Relaxed structures from a DFT study of Ir2Al9 (P21/c)

They can include metastable forms and reference structures, such as a clean host or a free molecule. Learned potentials proposed many of the starting structures, and made any amorphous part.

A crystal (Ir2Al9), relaxed in rev-vdW-DF2:
{"group": "P2_1/c", "cell": {"a": 6.387, "b": 6.455, "c": 8.759, "beta": 94.95}, "sites": [["Al", "2d", 0.5, 0, 0.5], ["Al", "4e", 0.1, 0.0183, 0.2288], ["Al", "4e", 0.1116, 0.6944, 0.002], ["Al", "4e", 0.2885, 0.1042, 0.9602], ["Al", "4e", 0.4018, 0.7148, 0.2733], ["Ir", "4e", 0.2357, 0.1234, 0.6683]]}
